Relaxed structures: Cmcm ScGe2(010) on Fd-3m Ge(110)

3 cells of ScGe2(010) on 2 of Ge(110), with [100] along [1-10]; the film is strained by +3.4% and −0.1% in the plane and −1.5% along its normal. The learned potential PET-MAD placed the film on the substrate, for up to three pairs of terminations. DFT then relaxed up to 6 Å on each side of the interface, with the rest of the substrate held and the rest of the film rigid, and the same atoms of each slab alone.

The interface (68 Ge, 4 H and 12 Sc atoms), relaxed in r2SCAN+rVV10:
84
Lattice="4.0008 0 0 0 11.316 0 0 0 50.4" pbc="T T F"
H 0.011 1.942 7.22
H 2.002 5.136 7.216
H 0.011 7.6 7.22
H 2.002 10.794 7.216
Ge 0.004 2.852 8.462
Ge 2.004 4.229 8.462
Ge 0.004 8.509 8.462
Ge 2.004 9.887 8.462
Ge 2.004 0.001 10.433
Ge 0.004 1.418 10.433
Ge 2.004 5.659 10.433
Ge 0.004 7.076 10.433
Ge 0.002 2.829 12.436
Ge 2.003 4.246 12.435
Ge 0.002 8.487 12.436
Ge 2.003 9.904 12.435
Ge 2 0 14.436
Ge 0 1.414 14.436
Ge 2 5.658 14.436
Ge 0 7.073 14.436
Ge 0 2.829 16.437
Ge 2 4.244 16.437
Ge 0 8.487 16.437
Ge 2 9.902 16.437
Ge 2 0 18.437
Ge 0 1.414 18.437
Ge 2 5.658 18.437
Ge 0 7.073 18.437
Ge 0 2.829 20.437
Ge 2 4.244 20.437
Ge 0 8.487 20.437
Ge 2 9.902 20.437
Ge 2 0 22.438
Ge 0 1.414 22.438
Ge 2 5.658 22.438
Ge 0 7.073 22.438
Ge 2 4.176 24.393
Ge 4 8.594 24.379
Ge 0 2.76 24.476
Ge 2 10.001 24.51
Ge 4 7.04 26.212
Ge 2 5.655 26.303
Ge 0 1.468 26.604
Ge 2 11.306 26.66
Ge 0 7.984 28.428
Ge 1.999 4.558 28.459
Ge 3.999 3.013 28.578
Ge 2 9.621 28.552
Sc 0 5.429 30.476
Sc 0 9.171 30.757
Sc 0 1.693 30.959
Ge 2.001 11.093 31.023
Ge 2.001 7.272 31.37
Ge 2.001 3.593 31.477
Ge 2.001 9.288 32.901
Ge 2.001 1.669 33.148
Ge 2.001 5.492 33.135
Sc 0.001 3.614 33.703
Sc 0 7.394 33.672
Sc 0 11.095 33.676
Ge 3.993 1.717 35.899
Ge 2.006 3.599 35.872
Ge 3.993 5.489 35.899
Ge 2.006 7.371 35.872
Ge 3.993 9.261 35.899
Ge 2.006 11.143 35.872
Sc 1.997 1.719 38.078
Sc 1.997 5.491 38.078
Sc 1.997 9.263 38.078
Ge 3.998 3.607 38.717
Ge 3.998 7.379 38.717
Ge 3.998 11.151 38.717
Ge 0.001 1.722 40.473
Ge 0.001 5.494 40.473
Ge 0.001 9.266 40.473
Sc 1.999 3.606 40.954
Sc 1.999 7.378 40.954
Sc 1.999 11.15 40.954
Ge 1.997 1.73 43.213
Ge 3.997 3.598 43.194
Ge 1.997 5.502 43.213
Ge 3.997 7.37 43.194
Ge 1.997 9.274 43.213
Ge 3.997 11.142 43.194

The strained slab of Cmcm ScGe2(010) alone (24 Ge and 12 Sc atoms), relaxed in r2SCAN+rVV10:
36
Lattice="4.0008 0 0 0 11.316 0 0 0 25.6" pbc="T T F"
Sc 0.003 1.763 6.716
Sc 0.003 5.535 6.716
Sc 0.003 9.307 6.716
Ge 2.004 3.649 6.923
Ge 2.004 7.421 6.923
Ge 2.004 11.193 6.923
Ge 2.004 1.763 8.778
Ge 2.004 5.535 8.778
Ge 2.004 9.307 8.778
Sc 0.003 3.649 9.405
Sc 0.003 7.421 9.405
Sc 0.003 11.193 9.405
Ge 3.997 1.763 11.593
Ge 2.01 3.644 11.565
Ge 3.997 5.535 11.593
Ge 2.01 7.416 11.565
Ge 3.997 9.307 11.593
Ge 2.01 11.188 11.565
Sc 2.001 1.765 13.771
Sc 2.001 5.537 13.771
Sc 2.001 9.309 13.771
Ge 0.001 3.653 14.411
Ge 0.001 7.425 14.411
Ge 0.001 11.197 14.411
Ge 0.004 1.767 16.166
Ge 0.004 5.539 16.166
Ge 0.004 9.311 16.166
Sc 2.003 3.652 16.648
Sc 2.003 7.424 16.648
Sc 2.003 11.196 16.648
Ge 2.001 1.775 18.907
Ge 0 3.644 18.888
Ge 2.001 5.547 18.907
Ge 0 7.416 18.888
Ge 2.001 9.319 18.907
Ge 0 11.188 18.888

The interface (68 Ge, 4 H and 12 Sc atoms), relaxed in r2SCAN+rVV10:
84
Lattice="4.0008 0 0 0 11.316 0 0 0 50.4" pbc="T T F"
H 0.011 1.942 7.264
H 2.002 5.136 7.26
H 0.011 7.6 7.264
H 2.002 10.794 7.26
Ge 0.004 2.852 8.506
Ge 2.004 4.229 8.506
Ge 0.004 8.509 8.506
Ge 2.004 9.887 8.506
Ge 2.004 0.001 10.477
Ge 0.004 1.418 10.477
Ge 2.004 5.659 10.477
Ge 0.004 7.076 10.477
Ge 0.002 2.829 12.48
Ge 2.003 4.246 12.479
Ge 0.002 8.487 12.48
Ge 2.003 9.904 12.479
Ge 2 0 14.48
Ge 0 1.414 14.48
Ge 2 5.658 14.48
Ge 0 7.073 14.48
Ge 0 2.829 16.48
Ge 2 4.244 16.48
Ge 0 8.487 16.48
Ge 2 9.902 16.48
Ge 2 0 18.481
Ge 0 1.414 18.481
Ge 2 5.658 18.481
Ge 0 7.073 18.481
Ge 0 2.829 20.481
Ge 2 4.244 20.481
Ge 0 8.487 20.481
Ge 2 9.902 20.481
Ge 2 0 22.482
Ge 0 1.414 22.482
Ge 2 5.658 22.482
Ge 0 7.073 22.482
Ge 2.001 4.164 24.438
Ge 0 8.555 24.444
Ge 0.001 2.76 24.518
Ge 2 9.967 24.523
Ge 2 5.682 26.309
Ge 0 7.029 26.316
Ge 0.002 1.435 26.623
Ge 2.002 11.312 26.627
Ge 1.995 4.523 28.422
Ge 0.002 8.184 28.426
Ge 2.003 9.581 28.396
Ge 3.993 3.106 28.464
Ge 2.035 1.365 30.005
Ge 1.996 5.46 30.699
Ge 0.001 7.08 30.661
Ge 1.999 9.738 30.843
Ge 0.033 2.758 31.038
Ge 0.003 11.284 31.333
Sc 2.012 7.452 32.828
Sc 2.012 3.649 32.947
Sc 2.005 11.139 33.292
Ge 0.008 1.748 33.791
Ge 0.01 5.529 33.754
Ge 0.007 9.246 33.794
Ge 0.006 3.624 35.472
Ge 0.006 7.396 35.472
Ge 0.006 11.168 35.472
Sc 2.007 1.737 36.115
Sc 2.007 5.509 36.115
Sc 2.007 9.281 36.115
Ge 0.012 1.73 38.294
Ge 1.999 3.62 38.321
Ge 0.012 5.502 38.294
Ge 1.999 7.392 38.321
Ge 0.012 9.274 38.294
Ge 1.999 11.164 38.321
Sc 0.003 3.619 40.455
Sc 0.003 7.391 40.455
Sc 0.003 11.163 40.455
Ge 2.003 1.736 41.195
Ge 2.003 5.508 41.195
Ge 2.003 9.28 41.195
Ge 2.004 3.622 43.037
Ge 2.004 7.394 43.037
Ge 2.004 11.166 43.037
Sc 0.002 1.737 43.192
Sc 0.002 5.509 43.192
Sc 0.002 9.281 43.192

The strained slab of Cmcm ScGe2(010) alone (24 Ge and 12 Sc atoms), relaxed in r2SCAN+rVV10:
36
Lattice="4.0008 0 0 0 11.316 0 0 0 25.6" pbc="T T F"
Ge 2.018 1.685 6.588
Ge 2.018 5.457 6.589
Ge 2.019 9.228 6.588
Ge 0.02 3.566 6.757
Ge 0.018 7.338 6.756
Ge 0.019 11.11 6.757
Sc 2.02 3.569 8.912
Sc 2.019 7.341 8.913
Sc 2.019 11.113 8.912
Ge 0.019 1.682 9.446
Ge 0.019 5.454 9.447
Ge 0.019 9.226 9.446
Ge 0.018 3.568 11.185
Ge 0.018 7.34 11.185
Ge 0.018 11.112 11.185
Sc 2.019 1.681 11.829
Sc 2.019 5.453 11.829
Sc 2.019 9.225 11.829
Ge 0.024 1.674 14.007
Ge 2.011 3.564 14.034
Ge 0.024 5.446 14.007
Ge 2.011 7.336 14.034
Ge 0.024 9.218 14.007
Ge 2.011 11.108 14.034
Sc 0.015 3.563 16.169
Sc 0.015 7.335 16.169
Sc 0.015 11.107 16.169
Ge 2.015 1.68 16.908
Ge 2.015 5.452 16.908
Ge 2.015 9.224 16.908
Ge 2.016 3.566 18.75
Ge 2.016 7.338 18.75
Ge 2.016 11.11 18.75
Sc 0.014 1.681 18.906
Sc 0.014 5.453 18.906
Sc 0.014 9.225 18.906
